Relaxed structures from a DFT study of Ru substituting for Al at the Σ5 (310)[001] symmetric tilt grain boundary in CsCl-type RhAl

They can include metastable forms and reference structures, such as a clean host or a free molecule. Learned potentials proposed many of the starting structures, and made any amorphous part.

A periodic cell (Al77Rh78Ru), relaxed in r2SCAN with the first 24 atoms held:
156
Lattice="8.9356 0 0 0 9.419 0 0 0 25.4271" pbc="T T T"
Rh 0 4.357 0
Rh 2.979 4.357 0
Rh 5.957 4.357 0
Al 1.489 8.92 0
Al 4.468 8.92 0
Al 7.446 8.92 0
Rh 0 1.324 1.293
Rh 2.979 1.324 1.293
Rh 5.957 1.324 1.293
Al 1.489 6.071 1.302
Al 4.468 6.071 1.302
Al 7.446 6.071 1.302
Al 1.489 3.238 1.938
Al 4.468 3.238 1.938
Al 7.446 3.238 1.938
Al 1.489 3.238 23.49
Al 4.468 3.238 23.49
Al 7.446 3.238 23.49
Rh 0 1.324 24.134
Rh 2.979 1.324 24.134
Rh 5.957 1.324 24.134
Al 1.489 6.071 24.125
Al 4.468 6.071 24.125
Al 7.446 6.071 24.125
Rh -0.001 7.962 2.079
Rh 2.978 7.962 2.079
Rh 5.956 7.961 2.077
Al 1.489 0.446 3.057
Al 4.468 0.446 3.057
Al 7.445 0.446 3.056
Rh 2.979 5.103 3.057
Rh 5.957 5.105 3.059
Rh 8.934 5.103 3.057
Rh 0 2.353 4.021
Rh 2.978 2.352 4.021
Rh 5.957 2.353 4.02
Al 1.489 7.057 3.971
Al 4.468 7.058 3.971
Al 7.445 7.058 3.971
Al 1.489 4.205 4.947
Al 4.468 4.205 4.949
Al 7.445 4.205 4.949
Rh 2.979 8.934 4.954
Rh 5.957 8.932 4.953
Rh 8.935 8.934 4.954
Al 1.489 1.414 5.873
Al 4.469 1.416 5.871
Al 7.443 1.416 5.871
Rh 2.978 6.11 5.86
Rh 5.957 6.11 5.864
Rh 8.935 6.11 5.86
Al 1.489 7.996 6.839
Al 4.466 7.992 6.839
Al 7.447 7.993 6.839
Rh -0.001 3.306 6.85
Rh 2.978 3.306 6.85
Rh 5.957 3.305 6.854
Rh 2.985 0.479 7.743
Rh 8.928 0.479 7.743
Rh 5.956 0.474 7.753
Al 1.489 5.209 7.77
Al 4.464 5.204 7.778
Al 7.448 5.204 7.778
Al 1.488 2.365 8.721
Al 4.486 2.364 8.735
Al 7.427 2.364 8.735
Rh 2.979 7.055 8.693
Rh 5.956 7.059 8.698
Rh 8.933 7.055 8.693
Al 1.488 8.95 9.636
Rh 0.013 4.303 9.67
Rh 2.964 4.303 9.67
Rh 5.956 4.313 9.672
Al 4.475 8.953 9.653
Al 7.437 8.953 9.653
Rh 2.991 1.419 10.54
Rh 8.922 1.42 10.54
Rh 5.956 1.452 10.651
Al 1.488 6.163 10.798
Al 4.46 6.183 10.798
Al 7.453 6.182 10.799
Al 4.449 3.33 11.408
Al 7.463 3.33 11.409
Rh 0.016 8.113 11.419
Rh 2.961 8.112 11.419
Rh 5.956 8.106 11.437
Al 1.488 3.227 11.461
Al 4.332 0.521 12.714
Al 7.585 0.523 12.715
Ru 1.491 0.788 12.713
Rh 5.957 5.039 12.716
Rh 2.983 5.056 12.716
Rh 8.932 5.056 12.716
Al 1.49 3.227 13.969
Al 4.452 3.329 14.021
Al 7.466 3.329 14.021
Rh 0.02 8.109 14.007
Rh 2.963 8.108 14.008
Rh 5.96 8.103 13.99
Al 1.491 6.161 14.633
Al 4.463 6.182 14.632
Al 7.455 6.182 14.632
Rh 5.96 1.45 14.778
Rh 2.994 1.417 14.887
Rh 8.925 1.418 14.888
Rh 0.015 4.301 15.759
Rh 2.967 4.3 15.76
Rh 5.959 4.311 15.756
Al 1.491 8.947 15.791
Al 4.478 8.95 15.773
Al 7.441 8.95 15.774
Al 1.491 2.363 16.707
Al 4.488 2.362 16.693
Al 7.43 2.362 16.694
Rh 0.001 7.054 16.736
Rh 2.982 7.053 16.735
Rh 5.959 7.058 16.73
Rh 2.987 0.478 17.684
Rh 5.958 0.473 17.674
Rh 8.93 0.478 17.685
Al 1.49 5.208 17.659
Al 4.467 5.203 17.65
Al 7.45 5.203 17.65
Rh 0.001 3.305 18.578
Rh 2.98 3.305 18.578
Rh 5.958 3.304 18.574
Al 1.49 7.995 18.588
Al 4.468 7.992 18.588
Al 7.449 7.991 18.588
Al 1.49 1.413 19.555
Al 4.471 1.415 19.556
Al 7.445 1.415 19.557
Rh 0 6.109 19.568
Rh 2.979 6.109 19.568
Rh 5.958 6.11 19.564
Al 1.49 4.205 20.481
Al 4.469 4.205 20.479
Al 7.446 4.205 20.479
Rh 0 8.933 20.474
Rh 2.979 8.933 20.474
Rh 5.958 8.931 20.474
Rh 0 2.351 21.407
Rh 2.979 2.352 21.407
Rh 5.957 2.352 21.407
Al 1.49 7.057 21.457
Al 4.468 7.057 21.457
Al 7.447 7.057 21.457
Al 1.49 0.446 22.37
Al 4.469 0.446 22.37
Al 7.446 0.446 22.37
Rh 0 5.103 22.37
Rh 2.979 5.103 22.37
Rh 5.957 5.104 22.369
Rh 0 7.962 23.349
Rh 2.978 7.962 23.349
Rh 5.957 7.961 23.35

A periodic cell (Al77Rh78Ru), relaxed in r2SCAN with the first 24 atoms held:
156
Lattice="8.9356 0 0 0 9.419 0 0 0 25.4271" pbc="T T T"
Rh 0 4.357 0
Rh 2.979 4.357 0
Rh 5.957 4.357 0
Al 1.489 8.92 0
Al 4.468 8.92 0
Al 7.446 8.92 0
Rh 0 1.324 1.293
Rh 2.979 1.324 1.293
Rh 5.957 1.324 1.293
Al 1.489 6.071 1.302
Al 4.468 6.071 1.302
Al 7.446 6.071 1.302
Al 1.489 3.238 1.938
Al 4.468 3.238 1.938
Al 7.446 3.238 1.938
Al 1.489 3.238 23.49
Al 4.468 3.238 23.49
Al 7.446 3.238 23.49
Rh 0 1.324 24.134
Rh 2.979 1.324 24.134
Rh 5.957 1.324 24.134
Al 1.489 6.071 24.125
Al 4.468 6.071 24.125
Al 7.446 6.071 24.125
Rh 2.979 7.956 2.078
Rh 5.957 7.957 2.076
Rh 8.934 7.956 2.079
Al 1.489 0.436 3.054
Al 4.468 0.436 3.055
Al 7.446 0.436 3.055
Rh 2.979 5.094 3.054
Rh 5.957 5.093 3.057
Rh 8.935 5.094 3.054
Rh 2.979 2.335 4.014
Rh 5.957 2.336 4.022
Rh 8.934 2.335 4.013
Al 1.489 7.043 3.969
Al 4.471 7.042 3.971
Al 7.442 7.042 3.971
Al 1.489 4.18 4.943
Al 4.468 4.183 4.949
Al 7.445 4.183 4.949
Rh 2.979 8.912 4.949
Rh 8.934 8.912 4.949
Rh 5.956 8.913 4.955
Al 1.488 1.391 5.872
Al 4.465 1.391 5.872
Al 7.447 1.391 5.872
Rh 2.98 6.087 5.852
Rh 5.956 6.082 5.866
Rh 8.933 6.087 5.852
Rh 2.983 3.27 6.829
Rh 8.93 3.27 6.828
Al 1.488 7.969 6.833
Al 4.467 7.963 6.841
Al 7.445 7.963 6.841
Rh 5.956 3.273 6.859
Rh 2.985 0.438 7.742
Rh 8.927 0.438 7.741
Al 1.488 5.177 7.739
Rh 5.956 0.45 7.759
Al 4.466 5.164 7.788
Al 7.445 5.164 7.787
Al 1.488 2.316 8.733
Al 4.473 2.325 8.749
Al 7.439 2.324 8.748
Rh 0.002 7.02 8.686
Rh 2.974 7.021 8.686
Rh 5.955 7.024 8.698
Rh 0.039 4.236 9.602
Rh 2.937 4.238 9.606
Al 1.487 8.9 9.638
Rh 5.956 4.26 9.707
Al 4.48 8.925 9.661
Al 7.429 8.924 9.659
Rh 2.982 1.363 10.563
Rh 8.928 1.36 10.563
Rh 5.955 1.45 10.679
Al 1.486 6.038 10.809
Al 4.447 6.132 10.753
Al 7.466 6.131 10.753
Al 4.319 3.354 11.428
Al 7.593 3.354 11.427
Rh 0.005 8.036 11.417
Rh 2.968 8.037 11.418
Rh 5.955 8.053 11.432
Ru 1.483 3.225 11.681
Al 4.452 0.5 12.682
Al 7.462 0.5 12.683
Al 1.489 0.605 12.668
Rh 5.958 5.074 12.711
Rh 3.006 5.311 12.829
Rh 8.91 5.317 12.836
Al 4.453 3.434 14.019
Al 7.467 3.436 14.018
Al 1.491 3.472 14.006
Rh 2.989 8.149 13.99
Rh 5.959 8.137 13.998
Rh 8.931 8.148 13.989
Al 4.479 6.235 14.697
Al 7.439 6.236 14.7
Al 1.492 6.253 14.716
Rh 2.985 1.514 14.769
Rh 5.959 1.513 14.752
Rh 8.935 1.514 14.768
Rh 0.005 4.346 15.808
Rh 2.978 4.346 15.807
Rh 5.959 4.353 15.779
Al 1.491 9.027 15.75
Al 4.468 9.034 15.757
Al 7.451 9.034 15.756
Al 1.491 2.399 16.673
Al 4.47 2.393 16.671
Al 7.448 2.393 16.671
Rh 0.001 7.117 16.744
Rh 2.981 7.117 16.744
Rh 5.959 7.115 16.738
Rh 0.005 0.521 17.666
Rh 2.977 0.521 17.666
Rh 5.959 0.522 17.663
Al 1.49 5.253 17.678
Al 4.471 5.252 17.669
Al 7.446 5.252 17.67
Rh 0.001 3.333 18.581
Rh 2.981 3.333 18.581
Rh 5.959 3.337 18.571
Al 1.49 8.037 18.593
Al 4.47 8.038 18.592
Al 7.447 8.039 18.591
Al 4.468 1.447 19.549
Al 7.448 1.447 19.55
Al 1.49 1.447 19.553
Rh 0 6.143 19.574
Rh 2.98 6.143 19.574
Rh 5.958 6.144 19.572
Al 1.49 4.225 20.48
Al 4.468 4.226 20.477
Al 7.447 4.226 20.477
Rh 0.001 8.959 20.474
Rh 2.98 8.959 20.474
Rh 5.958 8.96 20.474
Rh -0.001 2.37 21.409
Rh 2.98 2.37 21.409
Rh 5.957 2.37 21.406
Al 1.489 7.076 21.462
Al 4.468 7.077 21.462
Al 7.447 7.077 21.462
Al 1.49 0.46 22.369
Al 4.468 0.46 22.369
Al 7.447 0.46 22.369
Rh 0 5.116 22.371
Rh 2.979 5.116 22.371
Rh 5.957 5.115 22.369
Rh 0 7.969 23.353
Rh 2.978 7.969 23.353
Rh 5.957 7.968 23.352

A periodic cell (Al77Rh78Ru), relaxed in r2SCAN with the first 24 atoms held:
156
Lattice="8.9356 0 0 0 9.419 0 0 0 25.4271" pbc="T T T"
Rh 0 4.357 0
Rh 2.979 4.357 0
Rh 5.957 4.357 0
Al 1.489 8.92 0
Al 4.468 8.92 0
Al 7.446 8.92 0
Rh 0 1.324 1.293
Rh 2.979 1.324 1.293
Rh 5.957 1.324 1.293
Al 1.489 6.071 1.302
Al 4.468 6.071 1.302
Al 7.446 6.071 1.302
Al 1.489 3.238 1.938
Al 4.468 3.238 1.938
Al 7.446 3.238 1.938
Al 1.489 3.238 23.49
Al 4.468 3.238 23.49
Al 7.446 3.238 23.49
Rh 0 1.324 24.134
Rh 2.979 1.324 24.134
Rh 5.957 1.324 24.134
Al 1.489 6.071 24.125
Al 4.468 6.071 24.125
Al 7.446 6.071 24.125
Rh 0.001 7.965 2.072
Rh 2.978 7.965 2.072
Rh 5.957 7.965 2.071
Rh 2.978 5.109 3.049
Rh 8.935 5.109 3.05
Al 4.468 0.449 3.058
Al 7.446 0.45 3.057
Al 1.489 0.451 3.055
Rh 5.957 5.109 3.052
Rh 2.979 2.355 4.003
Rh 5.956 2.359 4.013
Rh 8.934 2.355 4.003
Al 1.489 7.067 3.965
Al 4.468 7.07 3.963
Al 7.446 7.07 3.964
Al 1.488 4.21 4.939
Al 4.466 4.211 4.94
Al 7.447 4.211 4.94
Rh -0.001 8.943 4.952
Rh 2.977 8.943 4.951
Rh 5.956 8.944 4.956
Rh 2.981 6.126 5.84
Rh 5.956 6.124 5.845
Rh 8.931 6.127 5.841
Al 1.488 1.428 5.864
Al 4.469 1.427 5.869
Al 7.443 1.428 5.869
Rh 2.983 3.3 6.806
Rh 5.956 3.319 6.845
Rh 8.929 3.3 6.805
Al 1.488 8.009 6.843
Al 4.47 8.011 6.848
Al 7.442 8.012 6.848
Al 1.488 5.24 7.739
Al 4.475 5.231 7.745
Al 7.437 5.231 7.745
Rh 2.979 0.499 7.752
Rh 5.955 0.505 7.764
Rh 8.932 0.5 7.752
Al 1.488 2.369 8.727
Al 4.472 2.377 8.746
Al 7.438 2.377 8.746
Rh 2.977 7.082 8.694
Rh 5.955 7.083 8.694
Rh 8.934 7.081 8.695
Rh 2.984 4.298 9.531
Rh 8.926 4.297 9.53
Al 1.487 8.995 9.633
Rh 5.956 4.346 9.664
Al 4.468 9.005 9.669
Al 7.442 9.005 9.669
Rh 0.004 1.514 10.659
Rh 2.97 1.514 10.659
Rh 5.955 1.489 10.665
Al 4.351 6.175 10.804
Al 7.561 6.174 10.805
Ru 1.486 6.162 10.88
Al 4.426 3.422 11.404
Al 7.485 3.421 11.404
Al 1.487 3.535 11.377
Rh 5.955 8.071 11.414
Rh 0.021 8.185 11.442
Rh 2.952 8.184 11.441
Al 4.483 0.514 12.722
Al 7.431 0.515 12.721
Al 1.489 0.553 12.73
Rh 5.957 5.086 12.731
Rh 0.034 5.087 12.908
Rh 2.946 5.088 12.907
Al 1.491 3.318 14.026
Al 4.473 3.338 14.023
Al 7.444 3.338 14.023
Rh 2.984 8.075 14.006
Rh 5.959 8.076 14.013
Rh 8.933 8.074 14.007
Al 1.49 6.179 14.748
Al 4.475 6.168 14.699
Al 7.441 6.168 14.699
Rh 2.983 1.436 14.805
Rh 5.959 1.444 14.801
Rh 8.935 1.436 14.805
Rh 2.987 4.279 15.816
Rh 5.958 4.293 15.795
Rh 8.929 4.279 15.816
Al 1.491 8.955 15.769
Al 4.47 8.956 15.774
Al 7.447 8.956 15.774
Al 1.49 2.342 16.698
Al 4.469 2.341 16.698
Al 7.447 2.341 16.698
Rh -0.001 7.057 16.757
Rh 2.982 7.057 16.756
Rh 5.958 7.053 16.755
Rh 0.002 0.468 17.68
Rh 2.979 0.468 17.68
Rh 5.958 0.468 17.679
Al 1.49 5.197 17.68
Al 4.468 5.199 17.68
Al 7.447 5.199 17.68
Rh 0 3.291 18.59
Rh 2.98 3.291 18.59
Rh 5.958 3.292 18.585
Al 1.49 7.991 18.603
Al 4.47 7.992 18.605
Al 7.446 7.992 18.605
Al 1.49 1.41 19.562
Al 4.468 1.409 19.561
Al 7.447 1.409 19.561
Rh 0 6.106 19.581
Rh 2.979 6.106 19.581
Rh 5.957 6.104 19.581
Al 1.49 4.196 20.487
Al 4.467 4.196 20.487
Al 7.447 4.196 20.487
Rh 0.001 8.929 20.482
Rh 2.979 8.929 20.482
Rh 5.957 8.929 20.482
Rh -0.001 2.348 21.412
Rh 2.979 2.347 21.412
Rh 5.957 2.347 21.412
Al 1.489 7.055 21.465
Al 4.468 7.055 21.466
Al 7.447 7.055 21.466
Al 1.489 0.446 22.376
Al 4.468 0.445 22.376
Al 7.447 0.445 22.376
Rh 0 5.102 22.375
Rh 2.979 5.101 22.376
Rh 5.957 5.101 22.375
Rh 2.977 7.961 23.354
Rh 5.956 7.96 23.354
Rh 8.935 7.961 23.354

A periodic cell (Al77Rh78Ru), relaxed in r2SCAN with the first 24 atoms held:
156
Lattice="8.9356 0 0 0 9.419 0 0 0 25.4271" pbc="T T T"
Rh 0 4.357 0
Rh 2.979 4.357 0
Rh 5.957 4.357 0
Al 1.489 8.92 0
Al 4.468 8.92 0
Al 7.446 8.92 0
Rh 0 1.324 1.293
Rh 2.979 1.324 1.293
Rh 5.957 1.324 1.293
Al 1.489 6.071 1.302
Al 4.468 6.071 1.302
Al 7.446 6.071 1.302
Al 1.489 3.238 1.938
Al 4.468 3.238 1.938
Al 7.446 3.238 1.938
Al 1.489 3.238 23.49
Al 4.468 3.238 23.49
Al 7.446 3.238 23.49
Rh 0 1.324 24.134
Rh 2.979 1.324 24.134
Rh 5.957 1.324 24.134
Al 1.489 6.071 24.125
Al 4.468 6.071 24.125
Al 7.446 6.071 24.125
Rh 0 7.961 2.071
Rh 2.979 7.961 2.071
Rh 5.957 7.961 2.075
Al 1.489 0.442 3.054
Al 4.467 0.444 3.057
Al 7.447 0.444 3.056
Rh 0 5.101 3.054
Rh 2.978 5.101 3.054
Rh 5.957 5.103 3.056
Rh 0.003 2.351 4.018
Rh 2.975 2.351 4.018
Rh 5.957 2.352 4.016
Al 1.489 7.058 3.969
Al 4.464 7.056 3.965
Al 7.449 7.056 3.965
Rh 0.001 8.928 4.942
Rh 2.976 8.927 4.942
Rh 5.957 8.929 4.949
Al 1.489 4.205 4.951
Al 4.463 4.202 4.952
Al 7.45 4.202 4.952
Rh 5.957 6.11 5.85
Al 1.488 1.411 5.87
Al 4.473 1.418 5.862
Al 7.44 1.418 5.862
Rh 0.002 6.113 5.854
Rh 2.975 6.112 5.855
Al 4.467 7.991 6.833
Al 7.446 7.991 6.834
Rh 0.006 3.3 6.854
Rh 2.971 3.3 6.854
Rh 5.956 3.299 6.85
Al 1.488 8.008 6.89
Rh 3.007 0.484 7.718
Rh 8.905 0.483 7.718
Rh 5.956 0.477 7.752
Al 1.488 5.203 7.765
Al 4.468 5.196 7.753
Al 7.444 5.196 7.752
Al 4.461 2.347 8.746
Al 7.451 2.347 8.746
Rh 3.001 7.037 8.706
Rh 8.912 7.037 8.707
Rh 5.956 7.053 8.684
Al 1.488 2.267 8.782
Rh 2.976 4.292 9.65
Rh 5.957 4.299 9.644
Al 4.438 8.976 9.643
Al 7.474 8.975 9.643
Rh 0.001 4.292 9.65
Ru 1.489 8.972 9.718
Rh 5.955 1.449 10.628
Rh 3.013 1.465 10.711
Rh 8.899 1.463 10.712
Al 1.488 6.196 10.75
Al 4.482 6.15 10.763
Al 7.43 6.151 10.763
Al 1.488 3.365 11.415
Al 4.482 3.363 11.42
Al 7.43 3.362 11.42
Rh 5.955 8.091 11.403
Rh 3.039 8.048 11.469
Rh 8.874 8.049 11.47
Al 1.49 0.497 12.703
Al 4.484 0.512 12.732
Al 7.43 0.512 12.732
Rh 0.001 5.069 12.726
Rh 2.976 5.068 12.727
Rh 5.957 5.062 12.724
Al 1.491 3.356 14.024
Al 4.466 3.35 14.022
Al 7.451 3.35 14.022
Rh 0.011 8.096 14.019
Rh 2.971 8.096 14.018
Rh 5.959 8.092 13.997
Al 1.49 6.178 14.669
Al 4.466 6.182 14.657
Al 7.45 6.182 14.657
Rh 0.004 1.461 14.801
Rh 2.978 1.46 14.801
Rh 5.959 1.459 14.801
Rh 0.001 4.315 15.782
Rh 2.98 4.315 15.782
Rh 5.958 4.316 15.776
Al 1.491 8.979 15.792
Al 4.472 8.97 15.771
Al 7.445 8.97 15.771
Al 1.49 2.36 16.69
Al 4.468 2.36 16.689
Al 7.448 2.36 16.689
Rh 0.003 7.068 16.745
Rh 2.979 7.069 16.744
Rh 5.959 7.067 16.736
Rh 2.982 0.483 17.676
Rh 5.958 0.483 17.673
Rh 8.935 0.483 17.676
Al 1.49 5.215 17.671
Al 4.469 5.215 17.668
Al 7.447 5.215 17.668
Rh 0.001 3.306 18.578
Rh 2.98 3.305 18.578
Rh 5.958 3.307 18.575
Al 1.49 8.001 18.596
Al 4.469 8 18.593
Al 7.447 8 18.593
Al 1.49 1.419 19.556
Al 4.469 1.42 19.557
Al 7.446 1.42 19.557
Rh 0 6.114 19.575
Rh 2.979 6.114 19.575
Rh 5.957 6.115 19.571
Al 1.49 4.206 20.481
Al 4.468 4.206 20.481
Al 7.446 4.206 20.481
Rh 0 8.937 20.476
Rh 2.979 8.937 20.476
Rh 5.957 8.937 20.474
Rh 0 2.354 21.408
Rh 2.978 2.354 21.408
Rh 5.957 2.354 21.407
Al 1.489 7.06 21.462
Al 4.468 7.06 21.461
Al 7.446 7.06 21.461
Al 1.489 0.448 22.372
Al 4.468 0.449 22.372
Al 7.446 0.449 22.372
Rh 0 5.104 22.372
Rh 2.979 5.104 22.372
Rh 5.957 5.106 22.37
Rh 5.957 7.962 23.349
Rh 2.978 7.962 23.351
Rh 8.935 7.963 23.351

A periodic cell (Al77Rh78Ru), relaxed in r2SCAN with the first 24 atoms held:
156
Lattice="8.9356 0 0 0 9.419 0 0 0 25.4271" pbc="T T T"
Rh 0 4.357 0
Rh 2.979 4.357 0
Rh 5.957 4.357 0
Al 1.489 8.92 0
Al 4.468 8.92 0
Al 7.446 8.92 0
Rh 0 1.324 1.293
Rh 2.979 1.324 1.293
Rh 5.957 1.324 1.293
Al 1.489 6.071 1.302
Al 4.468 6.071 1.302
Al 7.446 6.071 1.302
Al 1.489 3.238 1.938
Al 4.468 3.238 1.938
Al 7.446 3.238 1.938
Al 1.489 3.238 23.49
Al 4.468 3.238 23.49
Al 7.446 3.238 23.49
Rh 0 1.324 24.134
Rh 2.979 1.324 24.134
Rh 5.957 1.324 24.134
Al 1.489 6.071 24.125
Al 4.468 6.071 24.125
Al 7.446 6.071 24.125
Rh -0.001 7.958 2.079
Rh 2.98 7.957 2.078
Rh 5.958 7.958 2.077
Al 1.49 0.44 3.057
Al 4.468 0.439 3.057
Al 7.447 0.44 3.058
Rh 0 5.096 3.055
Rh 2.98 5.096 3.056
Rh 5.958 5.095 3.06
Rh 0 2.341 4.02
Rh 2.981 2.34 4.016
Rh 5.959 2.341 4.025
Al 1.49 7.046 3.971
Al 4.473 7.046 3.973
Al 7.444 7.046 3.973
Al 1.49 4.187 4.949
Rh 2.981 8.917 4.948
Al 4.469 4.188 4.955
Al 7.449 4.188 4.956
Rh 0 8.918 4.951
Rh 5.959 8.919 4.956
Al 1.491 1.398 5.878
Al 4.468 1.398 5.877
Al 7.45 1.399 5.879
Rh 2.982 6.093 5.855
Rh 5.959 6.088 5.87
Rh 8.934 6.092 5.855
Rh 0.001 3.279 6.847
Rh 2.982 3.276 6.835
Al 1.49 7.979 6.835
Al 4.47 7.973 6.843
Al 7.449 7.974 6.844
Rh 5.961 3.281 6.866
Rh 2.986 0.448 7.739
Rh 8.932 0.453 7.746
Al 1.488 5.188 7.75
Rh 5.961 0.458 7.761
Al 4.468 5.173 7.79
Al 7.452 5.171 7.798
Rh 0.004 7.039 8.684
Rh 2.977 7.035 8.685
Rh 5.96 7.032 8.701
Al 1.489 2.337 8.769
Al 4.476 2.331 8.752
Al 7.447 2.335 8.762
Rh 0.024 4.276 9.63
Rh 2.959 4.264 9.598
Al 1.489 8.909 9.644
Rh 5.954 4.265 9.707
Al 4.487 8.928 9.657
Al 7.439 8.937 9.667
Rh 3.006 1.339 10.555
Rh 8.928 1.357 10.58
Rh 5.96 1.454 10.683
Al 1.504 6.058 10.803
Al 4.452 6.137 10.759
Al 7.452 6.135 10.766
Al 4.309 3.35 11.425
Al 7.589 3.348 11.433
Rh 0.008 8.029 11.422
Rh 2.976 8.04 11.423
Rh 5.956 8.064 11.434
Rh 1.534 3.219 11.695
Al 4.449 0.503 12.687
Al 7.472 0.5 12.685
Al 1.487 0.617 12.666
Rh 5.931 5.071 12.702
Ru 8.908 5.235 12.766
Rh 3.008 5.306 12.819
Al 1.488 3.435 13.983
Al 4.45 3.424 14.014
Al 7.461 3.425 14.008
Rh 2.981 8.138 13.988
Rh 5.955 8.129 13.994
Rh 8.926 8.129 13.989
Al 1.477 6.225 14.681
Al 4.474 6.222 14.684
Al 7.439 6.209 14.659
Rh 2.985 1.495 14.775
Rh 5.957 1.502 14.75
Rh 8.926 1.487 14.78
Al 1.486 9.014 15.749
Rh 0.003 4.333 15.787
Rh 2.971 4.333 15.796
Rh 5.954 4.342 15.774
Al 4.465 9.018 15.755
Al 7.446 9.017 15.755
Al 1.487 2.387 16.667
Al 4.467 2.384 16.668
Al 7.443 2.385 16.666
Rh 2.975 7.104 16.734
Rh 5.957 7.102 16.729
Rh 8.934 7.106 16.736
Rh 0 0.512 17.669
Rh 2.974 0.51 17.666
Rh 5.955 0.513 17.659
Al 1.486 5.243 17.666
Al 4.466 5.243 17.661
Al 7.446 5.243 17.658
Rh 2.977 3.326 18.575
Rh 5.955 3.33 18.567
Rh 8.934 3.329 18.569
Al 1.487 8.027 18.587
Al 4.467 8.027 18.583
Al 7.444 8.029 18.585
Al 4.466 1.44 19.547
Al 7.445 1.44 19.546
Al 1.488 1.44 19.55
Rh 2.977 6.136 19.568
Rh 5.956 6.136 19.566
Rh 8.933 6.136 19.57
Al 1.488 4.221 20.475
Al 4.466 4.221 20.473
Al 7.446 4.221 20.473
Rh 2.978 8.952 20.472
Rh 5.955 8.954 20.469
Rh 8.934 8.952 20.472
Rh 2.978 2.366 21.405
Rh 5.956 2.366 21.403
Rh 8.933 2.366 21.403
Al 1.488 7.072 21.459
Al 4.467 7.072 21.458
Al 7.445 7.072 21.458
Al 1.489 0.457 22.367
Al 4.467 0.458 22.367
Al 7.446 0.458 22.367
Rh 2.978 5.113 22.369
Rh 5.957 5.113 22.367
Rh 8.935 5.113 22.369
Rh 5.956 7.967 23.349
Rh 2.977 7.967 23.351
Rh 8.934 7.968 23.351
